Relaxed structures: Zn(0001) on Ta2C(01−11) (anti-CdI2 structure)

The metal film is strained to fit the substrate, and the learned potential PET-MAD placed it. DFT then relaxed the substrate's upper half and the film's two nearest planes, with the rest of the film rigid.

The strained film alone (68 Zn atoms), relaxed in r2SCAN+rVV10:
68
Lattice="-7.757 5.6171 0 -3.1028 -11.2343 0 0 0 27.7419" pbc="T T F"
Zn -3.351 -8.314 15.091
Zn -5.814 -7.321 15.1
Zn -8.28 -6.33 15.091
Zn -3.716 -5.677 15.095
Zn -10.739 -5.335 15.054
Zn -6.178 -4.681 15.095
Zn -1.615 -4.02 15.093
Zn -8.642 -3.688 15.098
Zn -4.074 -3.029 15.094
Zn -6.538 -2.032 15.101
Zn -1.979 -1.376 15.091
Zn -9.005 -1.051 15.099
Zn -4.444 -0.385 15.097
Zn -6.905 0.611 15.069
Zn -2.343 1.269 15.096
Zn -4.813 2.26 15.108
Zn -7.278 3.257 15.095
Zn -4.87 -8.534 17.426
Zn -7.335 -7.541 17.424
Zn -2.775 -6.879 17.428
Zn -5.24 -5.888 17.43
Zn -7.706 -4.896 17.426
Zn -3.143 -4.234 17.427
Zn -10.165 -3.906 17.429
Zn -5.606 -3.241 17.424
Zn -1.04 -2.582 17.425
Zn -8.068 -2.249 17.426
Zn -3.504 -1.591 17.429
Zn -5.967 -0.598 17.43
Zn -1.404 0.06 17.427
Zn -8.435 0.393 17.432
Zn -3.872 1.053 17.426
Zn -6.335 2.042 17.429
Zn -6.698 4.682 17.436
Zn -3.351 -8.312 19.7
Zn -5.815 -7.321 19.7
Zn -8.279 -6.33 19.7
Zn -3.716 -5.669 19.7
Zn -10.743 -5.339 19.7
Zn -6.18 -4.678 19.7
Zn -1.617 -4.017 19.7
Zn -8.644 -3.686 19.7
Zn -4.081 -3.026 19.7
Zn -6.545 -2.034 19.7
Zn -1.982 -1.374 19.7
Zn -9.009 -1.043 19.7
Zn -4.446 -0.382 19.7
Zn -6.91 0.609 19.7
Zn -2.347 1.27 19.7
Zn -4.811 2.261 19.7
Zn -7.275 3.252 19.7
Zn -4.872 -8.533 22.07
Zn -7.336 -7.541 22.07
Zn -2.773 -6.881 22.07
Zn -5.237 -5.889 22.07
Zn -7.701 -4.898 22.07
Zn -3.138 -4.237 22.07
Zn -10.165 -3.907 22.07
Zn -5.602 -3.246 22.07
Zn -1.039 -2.585 22.07
Zn -8.066 -2.255 22.07
Zn -3.503 -1.594 22.07
Zn -5.967 -0.603 22.07
Zn -1.404 0.058 22.07
Zn -8.431 0.389 22.07
Zn -3.868 1.05 22.07
Zn -6.332 2.041 22.07
Zn -6.697 4.684 22.07

The substrate's slab alone (24 C and 48 Ta atoms), relaxed in r2SCAN+rVV10:
72
Lattice="-7.757 5.6171 0 -3.1028 -11.2343 0 0 0 27.7419" pbc="T T F"
C -6.205 -8.689 5.5
C -3.103 -8.689 5.5
C -7.757 -3.072 5.5
C -4.654 -3.072 5.5
C -1.551 -3.072 5.5
C -6.205 2.546 5.5
Ta -9.308 -4.563 5.564
Ta -6.205 -4.563 5.564
Ta -3.102 -4.563 5.564
Ta -7.757 1.054 5.564
Ta -4.654 1.054 5.564
Ta -1.551 1.054 5.564
Ta -7.757 -7.21 5.847
Ta -4.654 -7.21 5.847
Ta -9.308 -1.592 5.847
Ta -6.206 -1.592 5.847
Ta -3.103 -1.592 5.847
Ta -7.757 4.025 5.847
Ta -6.206 -8.91 7.819
Ta -3.103 -8.91 7.819
Ta -7.757 -3.292 7.819
Ta -4.654 -3.292 7.819
Ta -1.552 -3.292 7.819
Ta -6.206 2.325 7.819
C -7.757 -7.378 7.987
C -4.654 -7.378 7.987
C -9.308 -1.761 7.987
C -6.206 -1.761 7.987
C -3.103 -1.761 7.987
C -7.757 3.856 7.987
Ta -9.308 -5.849 8.175
Ta -6.206 -5.849 8.175
Ta -3.103 -5.849 8.175
Ta -7.757 -0.232 8.175
Ta -4.654 -0.232 8.175
Ta -1.551 -0.232 8.175
Ta -7.757 -7.621 10.16
Ta -4.654 -7.621 10.16
Ta -9.308 -2.004 10.16
Ta -6.206 -2.004 10.16
Ta -3.103 -2.004 10.16
Ta -7.757 3.613 10.16
C -9.309 -6.092 10.347
C -6.206 -6.092 10.347
C -3.103 -6.092 10.347
C -7.757 -0.475 10.347
C -4.654 -0.475 10.347
C -1.551 -0.475 10.347
Ta -3.103 -10.178 10.515
Ta -7.757 -4.561 10.515
Ta -4.654 -4.561 10.515
Ta -1.551 -4.561 10.515
Ta -6.205 1.056 10.515
Ta -3.103 1.057 10.515
Ta -9.308 -6.261 12.488
Ta -6.205 -6.261 12.488
Ta -3.103 -6.261 12.488
Ta -7.757 -0.644 12.488
Ta -4.654 -0.644 12.488
Ta -1.551 -0.644 12.488
C -3.103 -10.399 12.834
Ta -4.654 -8.907 12.77
C -7.757 -4.781 12.834
C -4.654 -4.781 12.834
C -1.551 -4.781 12.834
Ta -9.309 -3.29 12.77
Ta -6.206 -3.29 12.77
Ta -3.103 -3.29 12.77
C -6.206 0.836 12.834
C -3.103 0.836 12.834
Ta -7.757 2.328 12.77
Ta -4.654 2.328 12.77

The strained film alone (68 Zn atoms), relaxed in r2SCAN+rVV10:
68
Lattice="-7.757 5.6171 0 -3.1028 -11.2343 0 0 0 27.7419" pbc="T T F"
Zn -3.131 -11.035 15.11
Zn -3.497 -8.391 15.11
Zn -5.96 -7.4 15.11
Zn -8.425 -6.409 15.11
Zn -3.862 -5.748 15.11
Zn -6.325 -4.757 15.11
Zn -1.763 -4.096 15.11
Zn -8.79 -3.765 15.11
Zn -4.227 -3.105 15.11
Zn -6.691 -2.113 15.11
Zn -2.128 -1.453 15.11
Zn -9.155 -1.122 15.11
Zn -4.592 -0.461 15.11
Zn -7.056 0.53 15.11
Zn -2.493 1.191 15.11
Zn -4.957 2.182 15.11
Zn -7.421 3.173 15.11
Zn -5.011 -8.616 17.482
Zn -7.476 -7.625 17.482
Zn -2.913 -6.964 17.482
Zn -5.377 -5.973 17.482
Zn -7.84 -4.982 17.482
Zn -3.278 -4.321 17.482
Zn -10.305 -3.99 17.482
Zn -5.741 -3.33 17.482
Zn -1.179 -2.669 17.482
Zn -8.206 -2.338 17.482
Zn -3.643 -1.677 17.482
Zn -6.107 -0.686 17.482
Zn -1.544 -0.025 17.482
Zn -8.571 0.305 17.482
Zn -4.008 0.966 17.482
Zn -6.472 1.957 17.482
Zn -6.837 4.6 17.482
Zn -3.13 -11.04 19.786
Zn -3.495 -8.396 19.786
Zn -5.959 -7.405 19.786
Zn -8.423 -6.414 19.786
Zn -3.86 -5.753 19.786
Zn -6.324 -4.762 19.786
Zn -1.761 -4.101 19.786
Zn -8.788 -3.77 19.786
Zn -4.225 -3.109 19.786
Zn -6.689 -2.118 19.786
Zn -2.126 -1.457 19.786
Zn -9.153 -1.127 19.786
Zn -4.59 -0.466 19.786
Zn -7.054 0.525 19.786
Zn -2.491 1.186 19.786
Zn -4.955 2.177 19.786
Zn -7.419 3.168 19.786
Zn -5.016 -8.616 22.156
Zn -7.48 -7.625 22.156
Zn -2.917 -6.964 22.156
Zn -5.381 -5.973 22.156
Zn -7.845 -4.982 22.156
Zn -3.282 -4.321 22.156
Zn -10.309 -3.991 22.156
Zn -5.746 -3.33 22.156
Zn -1.183 -2.669 22.156
Zn -8.21 -2.338 22.156
Zn -3.647 -1.678 22.156
Zn -6.111 -0.686 22.156
Zn -1.548 -0.026 22.156
Zn -8.575 0.305 22.156
Zn -4.012 0.966 22.156
Zn -6.476 1.957 22.156
Zn -6.841 4.6 22.156
